Relaxed point defects in In3GaN4 (I-42m)

Each is one defect in a periodic cell, named by the atoms that it adds and removes. Nearby atoms may have rearranged, and its site needn't be the most stable one. Unless it was free, the lattice is the bulk crystal's, which may come from another functional.

Ga in place of one N atom (Ga9In24N31, charge -2), loosely relaxed in r2SCAN:
64
Lattice="-9.7522 0 0 0 -9.7522 0 -4.8761 -4.8761 9.711" pbc="T T T"
In -9.74 -9.746 0.052
N -6.072 -8.442 1.008
N -8.437 -1.401 1.049
N -1.364 -8.433 1.091
N -3.579 -6.16 1.135
N -8.442 -6.108 1.054
N -6.155 -3.581 1.121
N -1.314 -3.543 1.142
N -3.543 -1.317 1.129
In -7.163 -9.851 2.233
In -9.818 -7.194 2.308
In -2.426 -9.748 2.438
In -4.895 -7.316 2.415
In -7.317 -4.869 2.414
In -2.452 -4.85 2.417
In -4.831 -2.471 2.407
In -9.749 -2.399 2.444
N -11.033 -11.014 3.744
N -5.923 -10.937 3.701
N -3.745 -8.61 3.705
N -10.917 -5.951 3.722
N -5.915 -5.901 3.675
N -3.736 -3.753 3.704
N -8.619 -3.732 3.708
Ga -8.586 -8.698 3.795
In -7.322 -12.149 4.835
In -12.185 -7.309 4.848
Ga -4.868 -9.749 4.852
In -7.165 -7.113 4.943
Ga -9.755 -4.85 4.866
Ga -4.84 -4.831 4.858
In -2.517 -2.51 4.912
Ga -10 -9.921 5.014
N -3.78 -10.909 6.019
N -5.92 -8.606 6.047
N -3.739 -5.987 5.997
N -10.916 -3.764 6.025
N -5.999 -3.716 5.984
N -8.67 -10.974 6.073
N -11.033 -8.649 6.103
N -8.621 -5.881 6.077
In -7.33 -9.733 7.214
In -9.736 -7.333 7.204
In -9.78 -12.257 7.339
In -4.908 -12.187 7.319
In -4.836 -7.288 7.314
In -12.193 -4.899 7.319
In -7.269 -4.819 7.316
In -12.279 -9.799 7.35
N -8.437 -8.435 8.537
N -11.032 -6.223 8.547
N -13.33 -13.323 8.583
N -8.431 -13.326 8.583
N -11.062 -11.061 8.573
N -6.219 -11.03 8.56
N -13.339 -8.452 8.583
N -6.163 -6.162 8.577
Ga -12.183 -12.188 9.709
Ga -7.356 -12.163 9.693
In -9.741 -9.748 9.675
In -4.923 -9.706 9.684
Ga -12.162 -7.368 9.669
Ga -7.304 -7.308 9.686
In -9.69 -4.931 9.654

Ga in place of one N atom (Ga9In24N31, charge +3, atomic moments summing to 0.7 μB), loosely relaxed in r2SCAN:
64
Lattice="-9.7522 0 0 0 -9.7522 0 -4.8761 -4.8761 9.711" pbc="T T T"
In -4.864 -4.899 0.023
Ga -2.419 -2.455 0.024
Ga -7.282 -2.421 0.038
In -4.847 -0.013 0.027
N -8.401 -6.133 1.046
N -1.334 -8.511 1.051
N -6.18 -8.428 1.098
N -3.517 -6.217 1.097
N -6.164 -3.575 1.136
N -1.27 -3.591 1.14
N -3.551 -1.328 1.145
N -8.419 -1.259 1.174
In -9.798 -7.259 2.086
In -4.842 -7.323 2.344
In -2.433 -9.762 2.405
In -7.225 -9.735 2.428
In -7.302 -4.876 2.403
In -2.428 -4.894 2.385
In -4.855 -2.461 2.414
In -9.719 -2.449 2.392
N -5.925 -5.975 3.641
N -10.901 -10.934 3.681
N -5.991 -10.912 3.719
N -3.779 -8.662 3.668
N -3.713 -3.782 3.688
N -8.599 -3.742 3.691
N -10.848 -6.096 3.777
Ga -9.627 -7.466 4.653
Ga -4.842 -9.813 4.847
In -6.976 -7.385 4.777
In -2.677 -7.3 4.834
Ga -9.749 -4.751 4.837
Ga -4.866 -4.847 4.841
In -7.291 -2.457 4.837
In -2.465 -2.496 4.846
Ga -9.932 -10.075 5.024
N -10.808 -8.524 5.906
N -8.672 -6.169 5.873
N -8.6 -10.928 6.014
N -3.691 -10.898 5.988
N -5.918 -8.687 6.038
N -3.787 -5.974 6.025
N -6.022 -3.769 5.979
N -10.879 -3.744 5.999
In -7.294 -4.937 7.245
In -9.744 -12.242 7.323
In -4.87 -12.21 7.263
In -12.206 -9.761 7.312
In -7.303 -9.76 7.286
In -4.856 -7.316 7.325
In -12.181 -4.88 7.286
In -9.73 -7.315 7.494
N -8.437 -13.4 8.525
N -13.316 -13.328 8.546
N -6.163 -11.074 8.537
N -11.024 -11.043 8.536
N -8.408 -8.492 8.606
N -13.264 -8.409 8.569
N -11.064 -6.151 8.601
N -6.194 -6.215 8.56
Ga -12.172 -12.19 9.645
Ga -7.313 -12.218 9.625
In -4.874 -9.719 9.637
In -4.852 -4.914 9.656

Ga in place of one N atom (Ga9In24N31, charge -1, atomic moments summing to 0.7 μB), loosely relaxed in r2SCAN:
64
Lattice="-9.7522 0 0 0 -9.7522 0 -4.8761 -4.8761 9.711" pbc="T T T"
In -9.755 -9.736 0.041
N -8.441 -6.088 1.04
N -8.466 -1.407 1.043
N -6.133 -8.451 1.07
N -1.368 -8.424 1.091
N -3.594 -6.162 1.138
N -6.16 -3.568 1.127
N -1.318 -3.557 1.124
N -3.547 -1.314 1.137
In -7.189 -9.928 2.233
In -9.818 -7.167 2.277
In -2.428 -9.739 2.432
In -4.897 -7.314 2.428
In -7.315 -4.867 2.412
In -2.458 -4.854 2.407
In -4.832 -2.466 2.412
In -9.763 -2.434 2.429
N -11.017 -11.012 3.731
N -5.945 -10.926 3.713
N -3.744 -8.611 3.708
N -10.913 -5.947 3.713
N -5.925 -5.905 3.685
N -3.74 -3.751 3.702
N -8.618 -3.732 3.707
Ga -8.597 -8.66 3.799
In -7.311 -12.18 4.849
In -12.177 -7.308 4.836
Ga -4.871 -9.736 4.858
Ga -9.758 -4.845 4.863
Ga -4.836 -4.836 4.862
In -2.522 -2.508 4.906
Ga -9.957 -10.028 5.018
In -7.164 -7.086 4.981
N -3.772 -10.895 6.011
N -10.948 -8.658 6.033
N -3.725 -5.993 5.99
N -10.918 -3.755 6.017
N -5.987 -3.724 5.999
N -8.646 -11 6.088
N -5.925 -8.599 6.052
N -8.625 -5.867 6.086
In -7.327 -9.728 7.224
In -9.728 -7.318 7.221
In -4.896 -12.178 7.318
In -12.238 -9.789 7.313
In -4.831 -7.279 7.311
In -12.194 -4.893 7.314
In -7.276 -4.809 7.335
In -9.785 -12.271 7.352
N -8.442 -8.435 8.542
N -13.329 -13.323 8.584
N -8.449 -13.329 8.609
N -11.061 -11.062 8.573
N -6.22 -11.033 8.556
N -13.307 -8.448 8.55
N -11.036 -6.213 8.552
N -6.165 -6.164 8.576
Ga -12.196 -12.182 9.709
Ga -7.361 -12.154 9.696
In -9.748 -9.743 9.681
In -4.913 -9.697 9.653
Ga -12.161 -7.367 9.663
Ga -7.309 -7.306 9.687
In -9.711 -4.923 9.683

In in place of one N atom (Ga8In25N31, charge +2), loosely relaxed in r2SCAN:
64
Lattice="-9.7522 0 0 0 -9.7522 0 -4.8761 -4.8761 9.711" pbc="T T T"
In -4.884 -9.774 0.048
In -4.881 -4.872 0.01
Ga -2.444 -2.438 0.009
Ga -7.27 -2.407 0.054
N -1.41 -8.527 0.995
N -8.407 -6.074 0.985
N -6.208 -8.418 1.137
N -3.543 -6.197 1.085
N -1.291 -3.573 1.12
N -6.164 -3.559 1.152
N -8.428 -1.254 1.191
N -3.571 -1.322 1.15
In -9.902 -7.171 1.907
In -2.445 -9.762 2.412
In -4.833 -7.317 2.355
In -7.314 -4.874 2.393
In -2.443 -4.878 2.377
In -9.729 -2.467 2.394
In -4.884 -2.426 2.431
In -7.29 -9.694 2.472
N -5.892 -5.927 3.628
N -10.933 -10.973 3.684
N -6.024 -10.866 3.744
N -3.77 -8.646 3.689
N -10.837 -6.089 3.693
N -8.604 -3.752 3.692
N -3.728 -3.754 3.669
In -9.319 -7.801 4.413
In -2.571 -7.295 4.819
Ga -9.747 -4.827 4.815
Ga -4.83 -4.81 4.843
In -7.293 -2.476 4.84
Ga -4.823 -9.809 4.863
In -2.482 -2.533 4.859
In -6.761 -7.21 4.997
Ga -10.024 -10.225 5.126
N -10.831 -8.601 5.93
N -8.615 -6.135 5.885
N -8.598 -10.981 6.049
N -3.691 -10.919 5.997
N -3.763 -5.982 5.993
N -10.882 -3.786 5.976
N -6.007 -3.765 5.991
N -5.85 -8.708 6.116
In -9.777 -12.29 7.332
In -4.879 -12.2 7.284
In -12.217 -9.775 7.327
In -7.326 -9.75 7.285
In -12.19 -4.878 7.291
In -7.296 -4.909 7.275
In -9.743 -7.301 7.409
In -4.791 -7.287 7.365
N -8.48 -13.419 8.539
N -11.023 -11.055 8.542
N -6.19 -11.069 8.543
N -13.323 -13.326 8.561
N -8.435 -8.463 8.583
N -13.231 -8.396 8.584
N -11.063 -6.158 8.588
N -6.189 -6.212 8.559
Ga -7.378 -12.21 9.599
In -4.897 -9.669 9.595
Ga -12.176 -12.181 9.655
In -4.864 -4.912 9.673

In in place of one N atom (Ga8In25N31, charge +4), loosely relaxed in r2SCAN:
64
Lattice="-9.7522 0 0 0 -9.7522 0 -4.8761 -4.8761 9.711" pbc="T T T"
N -6.081 -8.391 1.042
N -8.394 -6.074 1.033
N -3.538 -6.187 1.124
N -1.33 -3.584 1.126
N -6.187 -3.538 1.124
N -3.58 -1.336 1.133
N -1.22 -8.504 1.248
N -8.498 -1.213 1.247
In -6.818 -9.895 2.232
In -9.914 -6.803 2.205
In -2.606 -9.766 2.434
In -4.843 -7.27 2.413
In -7.271 -4.847 2.411
In -2.512 -4.831 2.417
In -9.761 -2.604 2.429
In -4.838 -2.509 2.421
In -9.416 -9.404 2.815
N -10.857 -10.86 3.709
N -3.788 -8.61 3.732
N -5.997 -5.999 3.688
N -8.606 -3.79 3.729
N -3.746 -3.746 3.742
N -5.946 -10.957 3.767
N -10.955 -5.947 3.758
Ga -4.868 -9.76 4.888
In -2.466 -7.324 4.855
In -7.239 -7.238 4.902
Ga -9.762 -4.867 4.881
Ga -4.877 -4.874 4.872
In -7.327 -2.468 4.86
In -2.489 -2.491 4.93
Ga -10.035 -10.038 5.315
N -3.73 -10.867 6.02
N -6.05 -8.646 5.976
N -8.653 -6.054 5.974
N -3.745 -6.008 5.979
N -10.862 -3.733 6.018
N -6.009 -3.749 5.984
N -8.611 -10.957 6.075
N -10.948 -8.604 6.066
In -4.895 -7.296 7.233
In -7.3 -4.9 7.234
In -4.89 -12.196 7.268
In -7.321 -9.756 7.32
In -9.758 -7.319 7.325
In -12.194 -4.89 7.266
In -9.749 -12.268 7.392
In -12.255 -9.751 7.385
N -13.316 -13.319 8.543
N -6.201 -6.205 8.542
N -8.361 -13.365 8.579
N -11.048 -11.053 8.574
N -6.16 -11.068 8.577
N -8.45 -8.451 8.578
N -13.343 -8.35 8.569
N -11.067 -6.159 8.581
In -4.887 -4.888 9.547
In -4.899 -9.667 9.611
In -9.677 -4.904 9.631
Ga -12.196 -12.191 9.67
Ga -7.294 -12.185 9.701
In -9.751 -9.75 9.701
Ga -12.182 -7.288 9.706
Ga -7.318 -7.318 9.695

In in place of one N atom (Ga8In25N31, charge -2), loosely relaxed in r2SCAN:
64
Lattice="-9.7522 0 0 0 -9.7522 0 -4.8761 -4.8761 9.711" pbc="T T T"
In -9.748 -9.759 0.044
N -6.051 -8.454 0.954
N -8.454 -6.136 1.05
N -8.452 -1.437 1.015
N -1.392 -8.456 1.071
N -3.589 -6.173 1.128
N -6.166 -3.604 1.115
N -1.326 -3.553 1.136
N -3.56 -1.336 1.111
In -7.107 -9.916 2.12
In -9.893 -7.177 2.254
In -2.46 -9.766 2.423
In -4.918 -7.331 2.4
In -7.334 -4.889 2.407
In -2.465 -4.861 2.406
In -4.835 -2.499 2.395
In -9.76 -2.408 2.437
N -11.079 -11.046 3.729
N -5.929 -10.956 3.685
N -3.765 -8.619 3.69
N -10.929 -5.967 3.722
N -5.895 -5.881 3.656
N -3.734 -3.764 3.693
N -8.635 -3.746 3.695
In -8.522 -8.72 3.816
In -7.336 -12.163 4.817
Ga -4.88 -9.758 4.841
In -2.465 -7.32 4.842
Ga -9.761 -4.861 4.861
Ga -4.832 -4.824 4.851
In -2.54 -2.538 4.918
Ga -10.123 -9.967 5.042
In -7.094 -7.032 5.004
N -8.692 -10.968 6.043
N -3.799 -10.926 6.006
N -3.754 -5.992 5.995
N -10.924 -3.779 6.018
N -6.008 -3.723 5.968
N -11.088 -8.658 6.116
N -5.907 -8.619 6.061
N -8.631 -5.867 6.094
In -7.342 -9.738 7.205
In -9.743 -7.354 7.183
In -9.789 -12.263 7.323
In -4.923 -12.199 7.311
In -4.829 -7.297 7.33
In -12.199 -4.913 7.315
In -7.265 -4.81 7.321
In -12.317 -9.827 7.356
N -8.451 -8.447 8.528
N -11.042 -6.248 8.534
N -13.344 -13.339 8.571
N -8.436 -13.322 8.563
N -11.075 -11.073 8.562
N -6.233 -11.04 8.551
N -13.354 -8.478 8.589
N -6.174 -6.172 8.572
In -9.675 -4.953 9.606
Ga -12.192 -12.207 9.691
Ga -7.374 -12.167 9.679
In -9.751 -9.765 9.664
In -4.94 -9.72 9.682
Ga -12.164 -7.404 9.652
Ga -7.315 -7.324 9.675

In in place of one N atom (Ga8In25N31, charge -1, atomic moments summing to 0.7 μB), loosely relaxed in r2SCAN:
64
Lattice="-9.7522 0 0 0 -9.7522 0 -4.8761 -4.8761 9.711" pbc="T T T"
In -9.762 -9.752 0.027
N -6.107 -8.463 1.008
N -8.446 -6.119 1.044
N -8.481 -1.455 0.984
N -1.369 -8.44 1.09
N -3.601 -6.176 1.135
N -6.165 -3.591 1.108
N -1.329 -3.564 1.125
N -3.553 -1.33 1.115
In -7.136 -9.995 2.097
In -9.847 -7.166 2.265
In -2.459 -9.749 2.414
In -4.921 -7.33 2.41
In -7.329 -4.871 2.398
In -2.461 -4.873 2.402
In -4.827 -2.496 2.391
In -9.767 -2.427 2.42
N -11.054 -11.022 3.72
N -5.935 -10.945 3.68
N -3.761 -8.615 3.691
N -10.917 -5.97 3.72
N -5.929 -5.901 3.667
N -3.741 -3.774 3.687
N -8.635 -3.74 3.692
In -8.504 -8.755 3.846
Ga -4.881 -9.748 4.835
In -2.46 -7.314 4.832
In -7.325 -2.423 4.814
Ga -9.77 -4.845 4.859
Ga -4.84 -4.834 4.851
In -2.552 -2.533 4.898
In -7.137 -6.994 5.047
Ga -10.116 -10.075 5.101
N -3.792 -10.913 5.993
N -5.928 -8.61 6.04
N -3.749 -5.997 5.987
N -10.934 -3.759 6.007
N -6.005 -3.724 5.973
N -8.674 -10.989 6.062
N -11.019 -8.662 6.063
N -8.649 -5.834 6.113
In -7.334 -9.734 7.219
In -9.736 -7.336 7.204
In -9.792 -12.285 7.344
In -4.915 -12.189 7.305
In -12.289 -9.823 7.33
In -4.833 -7.298 7.316
In -12.205 -4.905 7.306
In -7.268 -4.791 7.342
N -8.453 -8.447 8.531
N -11.046 -6.232 8.533
N -13.345 -13.334 8.569
N -8.443 -13.32 8.598
N -11.072 -11.074 8.561
N -6.231 -11.043 8.551
N -13.335 -8.482 8.553
N -6.177 -6.175 8.563
Ga -12.163 -7.407 9.631
In -9.692 -4.944 9.634
Ga -12.201 -12.201 9.69
Ga -7.367 -12.159 9.697
In -9.752 -9.764 9.666
In -4.93 -9.715 9.664
Ga -7.315 -7.322 9.674
